Relaxed crystal structures

KCu4AsTe (R3m), relaxed in r2SCAN:
{"group": "R3m", "cell": {"a": 4.206, "c": 26.525}, "sites": [["K", "3a", 0, 0, 0], ["Te", "3a", 0, 0, 0.2375], ["As", "3a", 0, 0, 0.7529], ["Cu", "3a", 0, 0, 0.135], ["Cu", "3a", 0, 0, 0.8423], ["Cu", "3a", 0, 0, 0.4352], ["Cu", "3a", 0, 0, 0.5318]]}

Cu2Te (P21/c), relaxed in r2SCAN:
{"group": "P2_1/c", "cell": {"a": 7.556, "b": 4.401, "c": 7.147, "beta": 92.53}, "sites": [["Cu", "4e", 0.3371, 0.0711, 0.019], ["Cu", "4e", 0.4399, 0.9266, 0.6762], ["Te", "4e", 0.7783, 0.0573, 0.6467]]}

Cu2SbTe (P21/c), relaxed in r2SCAN:
{"group": "P2_1/c", "cell": {"a": 12.446, "b": 4.327, "c": 7.158, "beta": 99.19}, "sites": [["Cu", "4e", 0.3994, 0.0665, 0.9473], ["Cu", "4e", 0.4628, 0.9315, 0.3117], ["Te", "4e", 0.673, 0.0536, 0.4113], ["Sb", "4e", 0.9363, -0.0063, 0.8136]]}
